Relaxed structures from a DFT study of the 180° domain wall on (10-10) in wurtzite Al0.926Mg0.037Ti0.037N

They can include metastable forms and reference structures, such as a clean host or a free molecule. Learned potentials proposed many of the starting structures, and made any amorphous part.

The alloy with the wall at one place (100 Al, 4 Mg, 108 N and 4 Ti atoms), relaxed in r2SCAN+rVV10:
216
Lattice="9.9639 0 -0.0021 0 9.3637 -0.002 -0.0058 1.557 24.3862" pbc="T T T"
N 2.745 2.22 0.931
Al 4.707 2.24 0.937
Al 9.6 2.23 0.937
N 7.687 2.256 0.94
N 2.734 5.414 0.926
Al 4.698 5.395 0.94
N 7.689 5.387 0.916
Al 9.6 5.4 0.935
N 2.73 8.493 0.948
N 7.7 8.487 0.917
Al 9.615 8.499 0.943
Al 4.659 8.494 0.958
N 0.255 0.694 1.808
Al 2.133 0.661 1.821
N 5.231 0.689 1.822
Al 7.131 0.672 1.815
N 0.252 3.816 1.804
Ti 2.177 3.817 1.797
N 5.206 3.822 1.814
Al 7.127 3.831 1.807
N 0.244 6.937 1.822
N 5.235 6.936 1.829
Al 7.13 6.946 1.808
Al 2.131 6.967 1.826
N 7.756 0.586 3.555
N 2.711 0.68 3.611
Al 4.623 0.696 3.628
Al 9.605 0.675 3.618
N 2.712 3.831 3.638
Al 4.65 3.815 3.633
Al 9.596 3.827 3.643
N 7.749 3.921 3.55
N 2.734 6.933 3.615
Al 4.636 6.939 3.623
N 7.713 6.941 3.61
Al 9.603 6.943 3.627
Al 2.151 2.226 4.539
Mg 7.127 2.243 4.496
N 0.236 2.256 4.514
N 5.083 2.266 4.5
N 0.253 5.385 4.521
Al 2.139 5.407 4.539
N 5.219 5.379 4.519
Al 7.128 5.391 4.473
N 0.256 8.486 4.517
Al 2.147 8.492 4.526
N 5.216 8.485 4.497
Al 7.126 8.497 4.503
Al 4.614 2.219 6.293
Al 9.658 2.244 6.332
N 2.702 2.252 6.34
N 2.736 5.375 6.324
Al 4.634 5.393 6.318
N 7.731 5.409 6.296
Al 9.65 5.393 6.317
N 2.738 8.492 6.316
Al 4.647 8.506 6.305
N 7.723 8.488 6.313
Al 9.617 8.494 6.308
N 7.775 2.248 6.449
N 5.265 0.692 7.095
N 0.233 0.676 7.208
Al 2.136 0.677 7.238
Al 7.114 0.664 7.239
N 0.237 3.83 7.224
Al 2.147 3.817 7.227
N 5.22 3.81 7.224
Ti 7.165 3.813 7.245
N 0.252 6.942 7.216
Al 2.155 6.944 7.225
N 5.225 6.934 7.22
Al 7.12 6.965 7.231
N 2.611 0.683 9.028
Mg 4.66 0.685 9.03
N 7.708 0.673 9.047
Al 9.623 0.677 9.015
N 2.73 3.817 9.021
Al 9.655 3.822 9.04
N 2.736 6.929 9.016
Al 4.646 6.933 9.041
N 7.725 6.921 9.019
Al 9.62 6.931 9.013
Al 4.636 3.811 9.071
N 7.741 3.826 9.085
N 0.223 2.244 9.904
Al 2.124 2.244 9.881
N 0.253 5.391 9.906
Al 2.15 5.379 9.921
N 5.222 5.373 9.931
N 0.223 8.476 9.933
Al 2.124 8.488 9.884
Al 7.124 8.474 9.942
Al 7.124 2.232 9.961
N 5.276 2.355 9.993
Al 7.11 5.399 9.956
N 5.272 8.381 9.993
N 2.756 2.286 11.695
Al 4.677 2.286 11.735
Al 9.622 2.275 11.706
N 2.758 5.377 11.716
Al 4.648 5.37 11.748
N 7.724 5.38 11.741
Al 9.623 5.369 11.713
N 2.744 8.447 11.708
Al 4.671 8.456 11.726
Al 9.616 8.467 11.728
N 7.734 2.233 11.761
N 7.733 8.495 11.756
N 0.267 3.815 12.474
Al 2.137 3.841 12.605
N 5.236 3.823 12.632
Al 7.157 3.813 12.63
N 0.24 6.927 12.609
Al 2.151 6.895 12.607
N 5.214 6.922 12.636
Al 7.14 6.931 12.624
N 5.161 10.047 12.617
Al 7.119 10.046 12.614
N 0.284 10.05 12.598
Ti 2.23 10.058 12.61
N 2.37 3.804 14.448
Mg 0.247 3.809 14.495
Al 5.299 3.81 14.509
N 7.248 3.81 14.517
Al 0.319 6.926 14.507
N 2.256 6.932 14.489
Al 5.322 6.932 14.508
N 7.229 6.94 14.502
Al 5.312 10.047 14.506
N 7.219 10.038 14.49
Al 0.306 10.052 14.528
N 2.267 10.05 14.526
Al 2.853 5.35 15.313
N 9.666 2.134 15.437
N 4.742 2.225 15.368
Al 7.812 2.232 15.383
Al 2.855 2.29 15.376
N 4.74 5.393 15.372
Al 7.817 5.386 15.383
N 9.666 5.484 15.439
Al 2.85 8.467 15.354
N 4.724 8.489 15.386
Al 7.819 8.489 15.36
N 9.716 8.491 15.363
N 2.226 5.354 17.149
Al 0.328 2.231 17.176
N 2.23 2.237 17.168
N 7.217 2.244 17.187
Al 5.323 2.255 17.173
Al 5.328 5.335 17.161
Al 0.297 5.371 17.171
N 7.219 5.373 17.194
Al 0.293 8.503 17.177
N 2.226 8.515 17.158
Al 5.342 8.514 17.176
N 7.235 8.488 17.177
N 4.682 3.805 17.948
Al 2.835 3.778 18.07
Al 7.821 3.803 18.085
N 9.735 3.805 18.062
Ti 2.789 6.923 18.078
N 4.721 6.934 18.079
Al 7.814 6.924 18.079
N 9.737 6.941 18.101
N 4.732 10.046 18.078
N 9.711 10.041 18.099
Al 2.837 10.082 18.083
Al 7.808 10.06 18.082
Al 0.319 3.803 19.879
N 2.244 3.807 19.88
Mg 5.311 3.802 19.878
N 7.358 3.806 19.879
Al 0.303 6.936 19.909
N 2.223 6.937 19.915
Al 5.329 6.928 19.923
N 7.232 6.93 19.878
Al 0.335 10.046 19.89
N 2.232 10.039 19.869
N 7.227 10.049 19.879
Al 5.32 10.056 19.894
N 4.687 2.138 20.843
Al 2.837 2.232 20.777
N 9.738 2.233 20.788
Al 7.829 2.254 20.764
Al 2.843 5.348 20.799
Al 7.827 5.353 20.764
N 9.737 5.377 20.793
N 4.687 5.472 20.844
Al 2.852 8.52 20.786
N 4.737 8.49 20.777
Al 7.81 8.496 20.765
N 9.712 8.492 20.792
Al 0.339 2.244 22.589
N 2.227 2.243 22.588
Al 5.323 2.224 22.575
N 7.219 2.243 22.571
Al 0.337 5.365 22.595
N 2.229 5.363 22.602
Al 5.327 5.38 22.577
N 7.22 5.37 22.57
Al 0.341 8.493 22.59
N 2.239 8.494 22.576
Al 5.327 8.498 22.582
N 7.215 8.49 22.562
Al 2.844 3.793 23.413
Al 7.784 3.805 23.432
Al 2.845 6.936 23.408
Al 7.794 6.932 23.423
Al 7.797 10.048 23.429
Al 2.829 10.053 23.448
N 4.753 3.805 23.451
N 9.713 3.806 23.453
N 4.752 6.94 23.467
N 9.724 6.932 23.452
N 4.747 10.039 23.477
N 9.725 10.046 23.452

The alloy with the wall at one place (100 Al, 4 Mg, 108 N and 4 Ti atoms), relaxed in r2SCAN+rVV10:
216
Lattice="9.9639 0 0.0035 0 9.3637 -0.002 0.0078 1.557 24.3861" pbc="T T T"
N 2.733 2.264 0.947
N 7.694 2.255 0.948
N 7.697 5.369 0.937
N 7.569 8.497 0.91
Al 9.617 2.249 0.967
Al 4.654 2.256 0.955
N 2.73 5.366 0.98
Al 4.675 5.367 0.966
Al 9.621 5.378 0.974
N 2.72 8.494 0.959
Al 4.686 8.5 0.957
Mg 9.68 8.494 0.957
Al 2.129 0.701 1.799
N 5.214 0.719 1.822
Al 7.115 0.681 1.801
N 0.237 3.813 1.828
Al 2.109 3.792 1.806
N 5.233 3.815 1.827
Al 7.132 3.811 1.811
N 5.212 6.909 1.813
Al 7.118 6.947 1.802
N 0.292 0.807 1.898
N 0.292 6.821 1.897
Al 2.128 6.95 1.859
N 2.749 0.664 3.627
Al 4.68 0.67 3.618
N 7.716 0.706 3.62
Al 9.604 0.682 3.619
N 2.74 3.841 3.612
Al 4.671 3.827 3.632
N 7.709 3.81 3.625
Al 9.603 3.836 3.629
N 2.745 6.935 3.645
Al 4.649 6.942 3.625
N 7.719 6.92 3.613
Al 9.611 6.915 3.631
N 5.273 8.49 4.399
Ti 2.184 2.245 4.537
Al 7.123 2.248 4.521
N 5.197 2.256 4.53
Al 2.136 5.407 4.544
N 5.223 5.372 4.529
Al 7.128 5.382 4.524
N 0.22 8.492 4.517
Al 7.13 8.489 4.505
N 0.255 2.263 4.557
N 0.244 5.36 4.553
Al 2.121 8.465 4.553
N 7.715 2.26 6.318
N 2.729 5.37 6.331
Al 4.646 5.378 6.346
N 7.72 5.365 6.32
Al 9.608 5.37 6.345
N 2.603 8.494 6.336
Mg 4.658 8.489 6.329
N 7.707 8.492 6.325
Al 9.619 8.488 6.334
N 2.736 2.253 6.375
Al 4.679 2.251 6.363
Al 9.6 2.259 6.372
N 0.221 0.702 7.242
Al 2.119 0.655 7.243
Al 7.115 0.693 7.223
N 0.243 3.813 7.244
Al 2.134 3.843 7.244
N 5.216 3.815 7.23
Al 7.112 3.819 7.21
N 0.222 6.92 7.24
Al 2.127 6.938 7.22
Al 7.113 6.923 7.224
N 5.262 0.792 7.299
N 5.262 6.826 7.296
N 2.733 0.69 9.042
Al 4.643 0.701 9.037
N 7.725 0.69 9.032
Al 9.602 0.69 9.042
N 2.74 3.817 9.03
Al 4.638 3.816 9.036
N 7.714 3.813 9.01
Al 9.602 3.821 9.042
N 2.736 6.927 9.028
Al 4.641 6.917 9.032
N 7.726 6.932 9.033
Al 9.605 6.925 9.038
N 0.229 2.255 9.9
Al 2.141 2.261 9.861
N 5.203 2.263 9.925
Al 7.129 2.254 9.873
N 0.235 5.37 9.907
Al 2.158 5.375 9.899
N 5.201 5.361 9.927
Al 7.124 5.372 9.88
N 0.232 8.492 9.9
Al 2.144 8.48 9.863
N 5.21 8.492 9.909
Al 7.136 8.492 9.885
Al 0.286 2.267 11.772
N 2.245 2.288 11.764
Al 5.346 2.279 11.781
N 7.262 2.263 11.754
Al 0.325 5.373 11.787
N 2.251 5.368 11.785
Al 5.331 5.37 11.793
N 7.25 5.362 11.755
Al 0.284 8.478 11.775
N 2.244 8.459 11.769
Al 5.339 8.468 11.777
N 7.255 8.495 11.778
Al 7.819 3.821 12.644
N 4.727 6.932 12.649
Ti 2.806 10.057 12.638
N 4.728 10.058 12.642
Al 7.819 10.069 12.642
Al 2.852 3.842 12.665
N 4.737 3.809 12.668
N 9.715 3.813 12.663
Al 2.852 6.899 12.661
Al 7.813 6.912 12.651
N 9.718 6.928 12.662
N 9.742 10.057 12.657
N 7.24 3.816 14.447
N 7.19 6.824 14.389
N 7.201 10.164 14.386
Al 0.346 3.818 14.461
N 2.245 3.809 14.453
Al 5.347 3.814 14.466
Al 0.362 6.935 14.466
N 2.273 6.92 14.453
Al 5.34 6.913 14.459
Al 0.329 10.047 14.478
N 2.265 10.068 14.478
Al 5.354 10.071 14.478
Al 7.821 2.267 15.311
N 4.732 5.35 15.342
Al 7.816 5.375 15.34
N 4.753 8.507 15.335
Mg 7.808 8.482 15.329
Al 2.845 2.281 15.377
N 4.731 2.259 15.36
N 9.73 2.254 15.36
Al 2.844 5.365 15.365
N 9.728 5.37 15.352
Al 2.842 8.467 15.379
N 9.854 8.493 15.36
N 7.219 2.285 17.133
Al 0.346 5.368 17.147
Al 5.325 5.381 17.145
Al 0.377 8.47 17.142
N 2.25 2.25 17.163
Al 0.352 2.268 17.152
Al 5.3 2.268 17.16
N 2.237 5.357 17.153
N 7.238 5.374 17.152
N 2.27 8.504 17.177
Al 5.288 8.473 17.162
N 7.188 8.475 17.285
N 4.693 6.919 17.936
N 9.748 6.925 18.046
Al 2.842 3.817 18.063
N 4.743 3.815 18.061
Al 7.82 3.842 18.068
N 9.717 3.811 18.055
Al 2.846 6.918 18.053
Al 7.84 6.901 18.099
Ti 7.775 10.049 18.08
N 9.722 10.049 18.062
Al 2.848 10.058 18.067
N 4.76 10.066 18.067
N 2.242 3.796 19.849
Al 0.35 3.807 19.854
Al 5.324 3.807 19.878
N 7.238 3.804 19.863
Al 0.338 6.917 19.858
N 2.258 6.923 19.869
Mg 5.321 6.924 19.863
N 7.367 6.911 19.884
Al 0.353 10.056 19.89
N 2.242 10.065 19.854
Al 5.295 10.055 19.898
N 7.229 10.054 19.928
N 9.724 2.262 20.747
Al 2.859 5.345 20.734
Al 2.853 8.504 20.734
Al 2.849 2.253 20.759
N 4.742 2.252 20.77
Al 7.832 2.274 20.793
N 4.703 5.259 20.831
N 9.746 5.349 20.775
Al 7.836 5.366 20.768
Al 7.841 8.448 20.785
N 9.745 8.485 20.75
N 4.699 8.59 20.83
Al 0.34 2.243 22.561
Al 5.333 2.246 22.579
N 2.245 2.25 22.563
N 7.217 2.257 22.57
Al 0.32 5.343 22.573
N 2.231 5.324 22.56
Al 5.338 5.328 22.558
N 7.235 5.366 22.581
Al 0.315 8.511 22.555
N 2.232 8.526 22.558
Al 5.331 8.526 22.564
N 7.222 8.471 22.577
N 9.697 10.056 23.324
N 4.719 6.922 23.441
Al 7.825 6.926 23.446
Al 2.848 3.776 23.45
N 4.759 3.799 23.468
Al 7.806 3.799 23.456
N 9.731 3.8 23.457
Ti 2.774 6.927 23.454
N 9.779 6.925 23.456
Al 2.835 10.079 23.461
N 4.743 10.061 23.463
Al 7.816 10.051 23.451

The alloy with the wall at one place (100 Al, 4 Mg, 108 N and 4 Ti atoms), relaxed in r2SCAN+rVV10:
216
Lattice="9.9639 0 0 0 9.3637 0 0.0163 1.5518 24.3864" pbc="T T T"
N 2.73 2.264 0.946
N 7.692 2.256 0.948
N 7.694 5.369 0.938
N 7.568 8.497 0.91
Al 9.615 2.249 0.965
Al 4.651 2.256 0.954
N 2.727 5.367 0.979
Al 4.673 5.368 0.966
Al 9.618 5.379 0.972
N 2.717 8.494 0.958
Al 4.684 8.5 0.957
Mg 9.678 8.495 0.954
Al 2.126 0.701 1.797
N 5.212 0.719 1.821
Al 7.113 0.682 1.801
N 0.234 3.813 1.829
Al 2.105 3.793 1.804
N 5.23 3.815 1.825
Al 7.13 3.811 1.811
N 5.21 6.91 1.812
Al 7.115 6.948 1.801
N 0.289 0.807 1.899
N 0.289 6.821 1.898
Al 2.126 6.951 1.857
N 2.746 0.666 3.625
Al 4.678 0.671 3.619
N 7.713 0.706 3.62
Al 9.603 0.681 3.618
N 2.736 3.84 3.61
Al 4.669 3.827 3.63
N 7.706 3.81 3.625
Al 9.601 3.836 3.628
N 2.742 6.935 3.643
Al 4.647 6.942 3.625
N 7.716 6.921 3.613
Al 9.61 6.916 3.631
N 5.269 8.49 4.4
Ti 2.178 2.245 4.532
Al 7.118 2.248 4.517
N 5.193 2.257 4.528
Al 2.129 5.407 4.537
N 5.22 5.372 4.525
Al 7.123 5.382 4.519
N 0.219 8.493 4.521
Al 2.118 8.466 4.548
Al 7.125 8.489 4.5
N 0.253 2.263 4.558
N 0.24 5.36 4.555
N 7.721 2.26 6.315
N 2.731 5.371 6.324
Al 4.635 5.377 6.345
N 7.724 5.365 6.316
Al 9.602 5.37 6.35
N 2.613 8.494 6.33
Mg 4.651 8.489 6.336
N 7.71 8.493 6.322
Al 9.61 8.489 6.339
N 2.739 2.253 6.373
Al 4.666 2.252 6.363
Al 9.595 2.258 6.38
N 0.208 0.7 7.224
Al 2.133 0.657 7.217
Al 7.127 0.694 7.198
N 0.236 3.814 7.221
Al 2.151 3.842 7.217
N 5.201 3.816 7.2
Al 7.122 3.819 7.181
N 0.209 6.922 7.219
Al 2.14 6.938 7.193
Al 7.124 6.923 7.198
N 5.25 0.792 7.267
N 5.249 6.825 7.264
Al 0.315 0.691 9.1
N 2.245 0.691 9.102
Al 5.342 0.704 9.095
N 7.271 0.687 9.097
Al 0.333 3.817 9.099
N 2.259 3.819 9.091
Al 5.318 3.82 9.079
N 7.242 3.814 9.066
Al 0.321 6.928 9.091
N 2.248 6.925 9.086
Al 5.337 6.913 9.091
N 7.267 6.937 9.098
Al 2.856 2.259 9.913
Al 7.823 2.259 9.932
Al 7.826 5.369 9.939
Al 2.857 8.481 9.907
N 4.736 2.261 9.973
N 9.718 2.259 9.965
Al 2.849 5.378 9.952
N 4.734 5.364 9.98
N 9.72 5.368 9.969
N 4.742 8.493 9.961
Al 7.83 8.491 9.952
N 9.723 8.491 9.97
N 2.24 2.288 11.738
Al 5.355 2.28 11.747
N 7.244 2.263 11.735
N 7.238 5.361 11.733
N 2.242 8.46 11.741
Al 5.352 8.468 11.747
Al 0.314 2.268 11.757
Al 0.346 5.373 11.765
N 2.248 5.369 11.758
Al 5.346 5.37 11.762
Al 0.314 8.476 11.762
N 7.244 8.497 11.764
N 4.736 6.932 12.643
Ti 2.803 10.056 12.647
N 4.727 10.059 12.638
Al 7.819 10.071 12.649
Al 2.851 3.843 12.669
N 4.746 3.809 12.661
Al 7.816 3.821 12.652
N 9.723 3.814 12.66
Al 2.852 6.9 12.665
Al 7.812 6.911 12.658
N 9.728 6.927 12.66
N 9.756 10.058 12.656
N 7.24 3.817 14.449
N 7.192 6.823 14.391
N 7.202 10.165 14.387
Al 0.344 3.819 14.459
N 2.247 3.809 14.453
Al 5.346 3.814 14.459
Al 0.361 6.935 14.465
N 2.274 6.921 14.453
Al 5.34 6.913 14.452
Al 0.327 10.047 14.479
N 2.265 10.067 14.481
Al 5.352 10.072 14.472
Al 7.822 2.268 15.314
N 4.734 5.35 15.341
Al 7.818 5.375 15.344
N 4.754 8.507 15.334
Mg 7.809 8.482 15.331
Al 2.847 2.283 15.379
N 4.731 2.26 15.359
N 9.73 2.255 15.359
Al 2.846 5.365 15.366
N 9.729 5.37 15.351
Al 2.845 8.466 15.382
N 9.854 8.492 15.359
N 7.219 2.286 17.134
Al 0.347 5.369 17.148
Al 5.325 5.382 17.143
Al 0.377 8.469 17.144
Al 0.352 2.269 17.154
N 2.25 2.251 17.163
Al 5.3 2.268 17.159
N 2.238 5.357 17.154
N 7.238 5.374 17.154
N 2.271 8.504 17.178
Al 5.288 8.473 17.161
N 7.188 8.475 17.286
N 4.693 6.919 17.935
N 9.748 6.925 18.044
Al 2.842 3.817 18.063
N 4.743 3.815 18.061
Al 7.82 3.842 18.07
N 9.717 3.811 18.054
Al 2.847 6.918 18.054
Al 7.84 6.901 18.101
Ti 7.775 10.049 18.082
N 9.722 10.05 18.06
Al 2.848 10.058 18.067
N 4.76 10.067 18.067
N 2.242 3.797 19.849
Al 0.349 3.808 19.855
Al 5.324 3.807 19.878
N 7.237 3.804 19.864
Al 0.338 6.917 19.86
N 2.257 6.923 19.87
Mg 5.32 6.924 19.862
N 7.367 6.911 19.885
Al 0.352 10.056 19.891
N 2.242 10.065 19.854
Al 5.294 10.055 19.898
N 7.229 10.054 19.929
N 9.724 2.262 20.745
Al 2.858 5.345 20.734
Al 2.852 8.505 20.734
N 9.744 8.486 20.748
Al 2.848 2.253 20.759
N 4.741 2.252 20.77
Al 7.831 2.275 20.794
N 4.702 5.259 20.831
N 9.745 5.35 20.773
Al 7.835 5.366 20.769
Al 7.84 8.448 20.786
N 4.698 8.59 20.83
Al 0.339 2.243 22.562
Al 5.331 2.246 22.579
N 2.244 2.251 22.562
N 7.216 2.257 22.57
Al 0.319 5.343 22.574
N 2.23 5.324 22.56
Al 5.337 5.328 22.557
N 7.234 5.366 22.581
Al 0.313 8.511 22.556
N 2.23 8.527 22.557
Al 5.33 8.527 22.564
N 7.221 8.472 22.578
N 9.696 10.056 23.322
Al 2.847 3.777 23.449
N 4.718 6.922 23.44
Al 7.823 6.926 23.447
N 4.758 3.799 23.468
Al 7.805 3.8 23.456
N 9.73 3.8 23.454
Ti 2.773 6.927 23.453
N 9.777 6.926 23.453
Al 2.833 10.079 23.46
N 4.741 10.061 23.463
Al 7.815 10.052 23.452

The alloy with the wall at one place (100 Al, 4 Mg, 108 N and 4 Ti atoms), relaxed in r2SCAN+rVV10:
216
Lattice="9.9639 0 0 0 9.3637 0 0.0163 1.5518 24.3864" pbc="T T T"
N 7.708 5.369 0.941
N 7.581 8.496 0.914
Al 9.628 2.249 0.967
N 2.744 2.264 0.95
Al 4.665 2.256 0.957
N 7.705 2.256 0.951
N 2.741 5.367 0.983
Al 4.686 5.367 0.969
Al 9.632 5.378 0.974
N 2.731 8.494 0.962
Al 4.697 8.5 0.96
Mg 9.692 8.494 0.957
Al 2.14 0.701 1.802
N 5.226 0.719 1.824
Al 7.127 0.681 1.805
N 0.248 3.813 1.831
Al 2.12 3.792 1.809
N 5.244 3.815 1.829
Al 7.144 3.811 1.815
N 5.223 6.909 1.815
Al 7.129 6.947 1.805
N 0.303 0.807 1.901
N 0.303 6.821 1.9
Al 2.14 6.951 1.862
N 2.761 0.664 3.629
Al 4.692 0.67 3.62
N 7.727 0.706 3.623
Al 9.615 0.682 3.619
N 2.752 3.841 3.614
Al 4.683 3.828 3.633
N 7.721 3.81 3.628
Al 9.615 3.836 3.628
N 2.756 6.935 3.647
Al 4.66 6.942 3.626
N 7.73 6.92 3.617
Al 9.622 6.916 3.631
N 5.284 8.49 4.401
Ti 2.195 2.245 4.539
Al 7.135 2.248 4.525
N 5.209 2.257 4.531
Al 2.147 5.407 4.546
N 5.235 5.372 4.53
Al 7.141 5.382 4.528
N 0.232 8.492 4.521
Al 7.142 8.489 4.509
N 0.266 2.263 4.56
N 0.255 5.36 4.556
Al 2.133 8.466 4.556
N 7.727 2.26 6.322
N 2.741 5.37 6.332
Al 4.657 5.378 6.344
N 7.732 5.365 6.324
Al 9.619 5.37 6.343
N 2.614 8.495 6.339
Mg 4.669 8.49 6.328
N 7.718 8.493 6.33
Al 9.629 8.489 6.333
N 2.748 2.253 6.376
Al 4.69 2.252 6.361
Al 9.611 2.258 6.371
N 0.232 0.702 7.247
Al 2.133 0.656 7.25
Al 7.13 0.694 7.232
N 0.255 3.813 7.247
Al 2.148 3.843 7.249
N 5.229 3.816 7.229
Al 7.127 3.819 7.219
N 0.234 6.921 7.244
Al 2.142 6.938 7.225
Al 7.128 6.923 7.232
N 5.274 0.793 7.298
N 5.274 6.825 7.295
N 2.738 0.692 9.047
Al 4.659 0.704 9.029
N 7.73 0.691 9.04
Al 9.617 0.69 9.04
N 2.747 3.819 9.032
Al 4.657 3.819 9.027
N 7.72 3.813 9.02
Al 9.618 3.82 9.037
N 2.74 6.925 9.03
Al 4.657 6.914 9.024
N 7.731 6.933 9.042
Al 9.621 6.927 9.034
N 0.251 2.256 9.932
Al 2.142 2.264 9.888
N 5.23 2.265 9.944
Al 7.129 2.254 9.907
N 0.255 5.37 9.936
Al 2.152 5.376 9.924
Al 7.125 5.373 9.914
N 0.25 8.493 9.935
Al 2.142 8.479 9.888
N 5.231 8.493 9.923
Al 7.133 8.492 9.915
N 5.228 5.361 9.951
N 2.751 2.303 11.704
Al 4.67 2.28 11.725
N 7.731 2.254 11.709
Al 9.616 2.271 11.722
N 2.75 5.365 11.724
Al 4.646 5.367 11.74
N 7.733 5.366 11.706
Al 9.616 5.376 11.734
N 2.748 8.449 11.703
Al 4.666 8.472 11.711
N 7.724 8.502 11.732
Al 9.616 8.472 11.731
N 0.237 3.813 12.605
Al 2.152 3.844 12.609
N 5.232 3.813 12.613
Al 7.158 3.819 12.598
N 0.254 6.93 12.605
Al 2.171 6.898 12.61
N 5.202 6.933 12.588
Al 7.135 6.913 12.591
N 0.292 10.058 12.601
Ti 2.246 10.057 12.612
N 5.143 10.055 12.592
Al 7.114 10.071 12.581
N 7.213 6.823 14.423
N 7.211 10.164 14.412
Al 0.333 3.819 14.494
N 2.255 3.809 14.483
Al 5.347 3.813 14.494
N 7.266 3.817 14.478
Al 0.353 6.934 14.5
N 2.29 6.92 14.48
Al 5.337 6.913 14.484
Al 0.334 10.048 14.522
N 2.298 10.065 14.515
Al 5.336 10.072 14.489
Al 7.832 2.264 15.308
N 4.737 5.349 15.347
Al 7.831 5.374 15.344
N 4.757 8.505 15.343
Mg 7.817 8.486 15.317
Al 2.861 2.288 15.38
N 4.734 2.261 15.368
N 9.733 2.251 15.364
Al 2.859 5.364 15.36
N 9.731 5.37 15.36
Al 2.864 8.46 15.382
N 9.85 8.495 15.366
N 7.23 2.283 17.137
Al 0.365 2.268 17.165
N 2.26 2.25 17.168
Al 5.313 2.266 17.167
Al 0.361 5.368 17.158
N 2.249 5.356 17.156
Al 5.337 5.381 17.152
N 7.247 5.372 17.159
Al 0.387 8.469 17.154
N 2.278 8.502 17.18
Al 5.302 8.473 17.168
N 7.2 8.475 17.285
N 4.704 6.919 17.939
N 9.757 6.925 18.048
Al 2.853 3.817 18.066
N 4.754 3.814 18.065
Al 7.828 3.841 18.072
N 9.727 3.81 18.056
Al 2.856 6.917 18.056
Al 7.849 6.901 18.101
Ti 7.785 10.047 18.083
N 9.733 10.049 18.063
Al 2.857 10.057 18.069
N 4.77 10.065 18.07
Al 0.361 3.807 19.86
N 2.253 3.796 19.853
Al 5.335 3.806 19.882
N 7.248 3.803 19.867
Al 0.349 6.917 19.864
N 2.268 6.922 19.873
Mg 5.332 6.923 19.866
N 7.378 6.911 19.887
Al 0.364 10.055 19.896
N 2.253 10.064 19.857
Al 5.305 10.054 19.902
N 7.239 10.053 19.931
N 9.735 2.261 20.748
Al 2.869 5.345 20.738
Al 2.863 8.504 20.737
Al 2.859 2.252 20.763
N 4.753 2.251 20.773
Al 7.843 2.274 20.797
N 4.714 5.258 20.834
N 9.756 5.349 20.776
Al 7.846 5.365 20.771
Al 7.851 8.448 20.789
N 9.755 8.485 20.751
N 4.709 8.589 20.833
Al 0.351 2.242 22.565
Al 5.344 2.245 22.582
N 2.256 2.25 22.566
N 7.228 2.256 22.574
Al 0.331 5.343 22.577
N 2.242 5.324 22.564
Al 5.349 5.328 22.561
N 7.246 5.366 22.584
Al 0.325 8.511 22.559
N 2.243 8.526 22.561
Al 5.342 8.526 22.567
N 7.232 8.471 22.581
N 9.708 10.056 23.324
N 4.73 6.921 23.443
Al 7.835 6.926 23.45
Al 2.859 3.776 23.453
N 4.77 3.799 23.471
Al 7.817 3.799 23.46
N 9.742 3.8 23.456
Ti 2.785 6.927 23.457
N 9.789 6.925 23.455
Al 2.846 10.079 23.464
N 4.754 10.061 23.466
Al 7.827 10.051 23.455
